Relaxed structures: P3121 Te(10-10) on I41/amd ScPO4(100)

3 cells of Te(10-10) on 2 of ScPO4(100), with [0001] along [001]; the film is strained by −2.1% and −2.6% in the plane and +3.4% along its normal. The learned potential PET-MAD placed the film on the substrate, for up to three pairs of terminations. DFT then relaxed up to 6 Å on each side of the interface, with the rest of the substrate held and the rest of the film rigid, and the same atoms of each slab alone.

The interface (O96P24Sc24Te54), relaxed in r2SCAN+rVV10:
198
Lattice="5.7973 0 0 0 13.1245 0 0 0 57.6" pbc="T T F"
O 5.401 0 7.236
O 4.744 3.28 7.234
O 5.401 6.562 7.236
O 4.744 9.842 7.234
P 4.351 -0.001 8.322
O 3.33 1.168 8.308
O 1.02 2.113 8.307
P 5.794 3.281 8.321
O 1.019 4.45 8.305
O 3.327 5.394 8.304
P 4.351 6.561 8.322
O 3.33 7.73 8.308
O 1.02 8.675 8.307
P 5.794 9.843 8.321
O 1.019 11.012 8.305
O 3.327 11.956 8.304
Sc 1.358 -0.001 8.479
Sc 2.99 3.281 8.482
Sc 1.358 6.562 8.479
Sc 2.99 9.844 8.482
O 4.89 3.282 9.604
O 5.255 6.56 9.604
O 4.89 9.844 9.604
O 5.255 13.123 9.604
O 2.434 3.282 10.507
O 1.911 6.561 10.507
O 2.434 9.844 10.507
O 1.911 13.123 10.507
P 2.894 0 11.693
Sc 5.777 0.001 11.681
O 3.864 1.189 11.692
O 0.482 2.093 11.692
P 1.454 3.281 11.694
Sc 4.371 3.283 11.681
O 0.483 4.469 11.694
O 3.865 5.374 11.694
P 2.894 6.562 11.693
Sc 5.777 6.564 11.681
O 3.864 7.751 11.692
O 0.482 8.655 11.692
P 1.454 9.843 11.694
Sc 4.371 9.845 11.681
O 0.483 11.031 11.694
O 3.865 11.936 11.694
O 1.927 0 12.879
O 2.421 3.281 12.879
O 1.927 6.562 12.879
O 2.421 9.843 12.879
O 5.32 0 13.788
O 4.825 3.281 13.788
O 5.32 6.562 13.788
O 4.825 9.843 13.788
Sc 1.449 0 14.975
P 4.348 0 14.975
O 3.376 1.186 14.975
O 0.972 2.095 14.975
P 0 3.281 14.975
Sc 2.899 3.281 14.975
O 0.972 4.467 14.975
O 3.376 5.376 14.975
Sc 1.449 6.562 14.975
P 4.348 6.562 14.975
O 3.376 7.748 14.975
O 0.972 8.657 14.975
P 0 9.843 14.975
Sc 2.899 9.843 14.975
O 0.972 11.029 14.975
O 3.376 11.938 14.975
O 5.32 0 16.16
O 4.825 3.281 16.16
O 5.32 6.562 16.16
O 4.825 9.843 16.16
O 1.927 0 17.07
O 2.421 3.281 17.07
O 1.927 6.562 17.07
O 2.421 9.843 17.07
Sc 0 0 18.256
P 2.899 0 18.256
O 3.871 1.186 18.256
O 0.477 2.095 18.256
P 1.449 3.281 18.256
Sc 4.348 3.281 18.256
O 0.477 4.467 18.256
O 3.871 5.376 18.256
Sc 0 6.562 18.256
P 2.899 6.562 18.256
O 3.871 7.748 18.256
O 0.477 8.657 18.256
P 1.449 9.843 18.256
Sc 4.348 9.843 18.256
O 0.477 11.029 18.256
O 3.871 11.938 18.256
O 1.927 0 19.442
O 2.421 3.281 19.442
O 1.927 6.562 19.442
O 2.421 9.843 19.442
O 5.32 0 20.351
O 4.825 3.281 20.351
O 5.32 6.562 20.351
O 4.825 9.843 20.351
O 3.379 1.187 21.543
O 0.969 2.092 21.537
P 0 3.282 21.534
Sc 2.885 3.28 21.533
O 0.97 4.472 21.535
O 3.378 5.375 21.544
Sc 1.465 6.566 21.542
P 4.353 6.563 21.54
O 3.379 7.752 21.542
O 0.969 8.654 21.543
Sc 2.883 9.844 21.546
P 5.792 9.842 21.541
O 0.97 11.03 21.543
O 3.379 11.934 21.537
Sc 1.462 13.12 21.539
P 4.352 13.123 21.54
O 4.81 3.284 22.717
O 5.336 6.566 22.727
O 4.809 9.842 22.729
O 5.335 13.119 22.726
O 2.362 3.284 23.607
O 1.975 6.582 23.634
O 2.376 9.843 23.64
O 1.971 13.099 23.616
Sc 4.27 3.282 24.739
Sc 0.072 0.002 24.781
O 3.903 1.177 24.844
Sc 0.076 6.559 24.774
Sc 4.278 9.841 24.786
P 2.892 0.002 24.874
O 0.429 2.114 24.887
P 1.452 3.28 24.875
O 0.436 4.451 24.889
O 3.904 5.385 24.872
P 2.891 6.56 24.898
O 3.916 7.726 24.937
O 0.439 8.668 24.899
P 1.45 9.844 24.898
O 0.433 11.015 24.904
O 3.914 11.96 24.922
O 1.868 0.03 25.99
O 2.492 3.267 25.977
O 1.867 6.538 26.015
O 2.469 9.852 26.019
Te 4.832 1.171 28.062
Te 4.763 10.033 28.138
Te 4.82 5.647 28.159
Te 2.832 8.215 29.125
Te 2.846 12.579 29.142
Te 2.819 3.903 29.163
Te 0.932 1.304 30.123
Te 0.934 5.708 30.22
Te 0.931 10.044 30.152
Te 4.671 3.541 32.041
Te 4.674 7.915 32.033
Te 4.677 12.29 32.034
Te 2.709 1.758 33.097
Te 2.709 6.133 33.097
Te 2.709 10.508 33.097
Te 0.779 3.545 34.148
Te 0.779 7.92 34.148
Te 0.779 12.295 34.148
Te 4.647 1.362 36.041
Te 4.647 5.737 36.041
Te 4.647 10.112 36.041
Te 2.709 3.946 37.096
Te 2.709 8.32 37.096
Te 2.709 12.695 37.096
Te 0.779 1.358 38.147
Te 0.779 5.733 38.147
Te 0.779 10.107 38.147
Te 4.647 3.55 40.04
Te 4.647 7.925 40.04
Te 4.647 12.299 40.04
Te 2.709 1.758 41.095
Te 2.709 6.133 41.095
Te 2.709 10.508 41.095
Te 0.779 3.545 42.146
Te 0.779 7.92 42.146
Te 0.779 12.295 42.146
Te 4.647 1.362 44.039
Te 4.647 5.737 44.039
Te 4.647 10.112 44.039
Te 2.709 3.946 45.094
Te 2.709 8.32 45.094
Te 2.709 12.695 45.094
Te 0.733 1.337 46.141
Te 0.733 5.711 46.141
Te 0.733 10.086 46.141
Te 4.428 3.506 48.142
Te 4.428 7.881 48.142
Te 4.428 12.256 48.142
Te 2.481 1.734 49.281
Te 2.481 6.109 49.281
Te 2.481 10.483 49.281
Te 0.497 3.458 50.241
Te 0.497 7.832 50.241
Te 0.497 12.207 50.241

The strained slab of P3121 Te(10-10) alone (Te54), relaxed in r2SCAN+rVV10:
54
Lattice="5.7973 0 0 0 13.1245 0 0 0 35.84" pbc="T T F"
Te 4.801 1.343 6.831
Te 4.8 5.717 6.832
Te 4.801 10.093 6.831
Te 2.819 3.98 7.815
Te 2.82 8.356 7.815
Te 2.821 12.731 7.815
Te 0.878 1.389 8.892
Te 0.878 5.765 8.893
Te 0.878 10.14 8.892
Te 4.609 3.596 10.875
Te 4.608 7.971 10.875
Te 4.609 12.345 10.875
Te 2.625 1.834 11.924
Te 2.625 6.209 11.924
Te 2.625 10.584 11.924
Te 0.696 3.621 12.975
Te 0.696 7.996 12.975
Te 0.696 12.371 12.975
Te 4.564 1.438 14.867
Te 4.564 5.813 14.867
Te 4.564 10.188 14.867
Te 2.625 4.022 15.922
Te 2.625 8.396 15.922
Te 2.625 12.771 15.922
Te 0.696 1.434 16.973
Te 0.696 5.809 16.973
Te 0.696 10.183 16.973
Te 4.564 3.626 18.866
Te 4.564 8.001 18.866
Te 4.564 12.375 18.866
Te 2.625 1.834 19.921
Te 2.625 6.209 19.921
Te 2.625 10.584 19.921
Te 0.696 3.621 20.972
Te 0.696 7.996 20.972
Te 0.696 12.371 20.972
Te 4.564 1.438 22.865
Te 4.564 5.813 22.865
Te 4.564 10.188 22.865
Te 2.625 4.022 23.92
Te 2.625 8.396 23.92
Te 2.625 12.771 23.92
Te 0.65 1.413 24.968
Te 0.65 5.787 24.968
Te 0.65 10.162 24.968
Te 4.344 3.582 26.968
Te 4.344 7.957 26.968
Te 4.344 12.332 26.968
Te 2.397 1.81 28.107
Te 2.397 6.184 28.107
Te 2.397 10.559 28.107
Te 0.413 3.533 29.067
Te 0.413 7.908 29.067
Te 0.413 12.283 29.067
